Relaxed structures: I-42d AgAlSe2(110) on P63mc BeO(10-10)

1 cell of AgAlSe2(110) on 4 of BeO(10-10), with [1-1-1] along [2-42-3]; the film is strained by +3.3% and −1.1% in the plane and −0.6% along its normal. The learned potential PET-MAD placed the film on the substrate, for up to three pairs of terminations. DFT then relaxed up to 6 Å on each side of the interface, with the rest of the substrate held and the rest of the film rigid, and the same atoms of each slab alone.

The interface (9 Ag, 9 Al, 56 Be, 56 O and 18 Se atoms), relaxed in r2SCAN+rVV10:
148
Lattice="5.3774 4.3662 0 -5.3774 4.3662 0 0 0 48" pbc="T T F"
O -2.69 2.743 7.043
O -0.001 2.743 7.043
O 2.688 2.743 7.043
O -0.001 7.109 7.043
Be -2.69 4.226 7.265
Be -0.002 4.226 7.265
Be 2.687 4.226 7.265
Be -0.002 8.592 7.265
Be -1.345 2.197 7.677
Be 1.344 2.197 7.677
O -4.035 4.905 7.742
O -1.346 4.905 7.742
O 1.342 4.905 7.742
O 4.031 4.905 7.742
Be -1.345 6.563 7.677
Be 1.344 6.563 7.677
O -1.345 2.722 9.335
O 1.343 2.722 9.335
O -1.345 7.088 9.335
O 1.343 7.088 9.335
Be -4.033 4.351 9.366
Be -1.344 4.351 9.366
Be 1.344 4.351 9.366
Be 4.033 4.351 9.366
O 0 0.537 10.094
Be -2.689 2.193 10.087
Be 0 2.193 10.087
Be 2.688 2.193 10.087
O -2.689 4.903 10.094
O 0 4.903 10.094
O 2.689 4.903 10.094
Be 0 6.559 10.087
Be 0 0 11.648
O -2.689 2.716 11.648
O 0 2.716 11.648
O 2.689 2.716 11.648
Be -2.689 4.366 11.648
Be 0 4.366 11.648
Be 2.689 4.366 11.648
O 0 7.082 11.648
Be -1.344 2.183 12.424
Be 1.344 2.183 12.424
O -4.033 4.899 12.424
O -1.344 4.899 12.424
O 1.344 4.899 12.424
O 4.033 4.899 12.424
Be -1.344 6.549 12.424
Be 1.344 6.549 12.424
O -1.344 2.716 13.976
O 1.344 2.716 13.976
Be -4.033 4.366 13.976
Be -1.344 4.366 13.976
Be 1.344 4.366 13.976
Be 4.033 4.366 13.976
O -1.344 7.082 13.976
O 1.344 7.082 13.976
O 0 0.533 14.753
Be -2.689 2.183 14.753
Be 0 2.183 14.753
Be 2.689 2.183 14.753
O -2.689 4.899 14.753
O 0 4.899 14.753
O 2.689 4.899 14.753
Be 0 6.549 14.753
Be 0 0 16.305
O -2.689 2.716 16.305
O 0 2.716 16.305
O 2.689 2.716 16.305
Be -2.689 4.366 16.305
Be 0 4.366 16.305
Be 2.689 4.366 16.305
O 0 7.082 16.305
Be -1.344 2.183 17.081
Be 1.344 2.183 17.081
O -4.033 4.899 17.081
O -1.344 4.899 17.081
O 1.344 4.899 17.081
O 4.033 4.899 17.081
Be -1.344 6.549 17.081
Be 1.344 6.549 17.081
O -1.33 2.717 18.641
O 1.344 2.715 18.635
Be -4.032 4.365 18.636
Be -1.329 4.373 18.637
Be 1.35 4.371 18.637
Be 4.048 4.376 18.65
O -1.33 7.087 18.634
O 1.345 7.08 18.637
O 0.035 0.533 19.444
Be 0.006 2.172 19.406
O -2.698 4.902 19.394
O 0.011 4.901 19.399
O 2.698 4.903 19.382
Be -2.675 6.55 19.372
Be -0.004 6.538 19.398
Be 2.703 6.532 19.37
O -2.695 2.728 20.94
O 2.696 2.719 20.917
Be -2.617 4.364 20.942
O 0.019 2.706 21.031
Be 0.003 4.372 21.037
Be 2.721 4.378 21.004
O 0.017 7.098 21.027
Be 5.348 4.367 21.073
Be 1.388 2.141 21.531
Be 1.358 6.422 21.473
O -1.344 4.912 21.628
Be -1.363 2.1 21.687
O 1.362 4.923 21.677
O 4.04 4.935 21.663
Be -1.353 6.471 21.717
O -3.956 4.949 21.907
Al -3.191 4.881 23.618
Se -2.131 2.715 23.903
Se -1.988 6.867 23.861
Ag 1.964 4.687 24.05
Se 0.598 0.517 25.472
Al -0.748 2.454 25.849
Se 0.429 4.519 26.116
Ag -0.608 7.013 26.14
Se -2.13 2.196 27.792
Ag -3.595 4.449 27.824
Al 1.92 4.561 27.976
Se -2.244 6.869 28.163
Se 0.534 4.754 29.913
Ag -0.762 2.399 30.051
Al -0.781 6.764 30.056
Se -4.849 4.41 30.213
Se -2.162 6.595 32.004
Al -3.47 4.581 32.16
Ag 1.927 4.587 32.164
Se -2.154 2.572 32.304
Se -4.844 4.754 34.112
Al -0.781 2.398 34.255
Ag -0.762 6.765 34.25
Se 0.528 4.41 34.413
Se -2.167 2.235 36.218
Ag -3.438 4.612 36.368
Al 1.904 4.573 36.353
Se -2.127 6.954 36.495
Se 0.489 4.734 38.269
Al -0.741 6.805 38.467
Se -4.902 4.527 38.597
Ag -1.111 2.521 38.658
Al -2.974 4.453 39.973
Ag 2.463 4.824 40.003
Se -2.066 6.598 40.418
Se -2.08 2.663 41.076

The strained slab of I-42d AgAlSe2(110) alone (9 Ag, 9 Al and 18 Se atoms), relaxed in r2SCAN+rVV10:
36
Lattice="5.3774 4.3662 0 -5.3774 4.3662 0 0 0 32" pbc="T T F"
Se -1.85 6.459 7.072
Se -1.839 2.515 7.732
Ag 2.669 4.272 8.163
Al -2.742 4.669 8.189
Ag -0.875 6.617 9.481
Se -4.671 4.601 9.563
Al -0.52 2.318 9.693
Se 0.713 4.387 9.899
Se -1.909 2.164 11.659
Ag -3.215 4.512 11.805
Al 2.134 4.539 11.817
Se -1.924 6.884 11.934
Se 0.762 4.694 13.761
Ag -0.533 2.339 13.899
Al -0.553 6.704 13.904
Se -4.621 4.35 14.062
Se -1.934 6.535 15.852
Al -3.241 4.521 16.008
Ag 2.156 4.527 16.013
Se -1.925 2.512 16.152
Se -4.615 4.694 17.96
Al -0.553 2.338 18.104
Ag -0.533 6.705 18.099
Se 0.757 4.35 18.261
Se -1.939 2.175 20.066
Al 2.132 4.513 20.201
Ag -3.209 4.553 20.216
Se -1.899 6.894 20.344
Se 0.718 4.674 22.117
Al -0.512 6.745 22.316
Se -4.673 4.467 22.446
Ag -0.882 2.461 22.506
Al -2.746 4.393 23.821
Ag 2.692 4.764 23.852
Se -1.838 6.538 24.266
Se -1.852 2.603 24.924
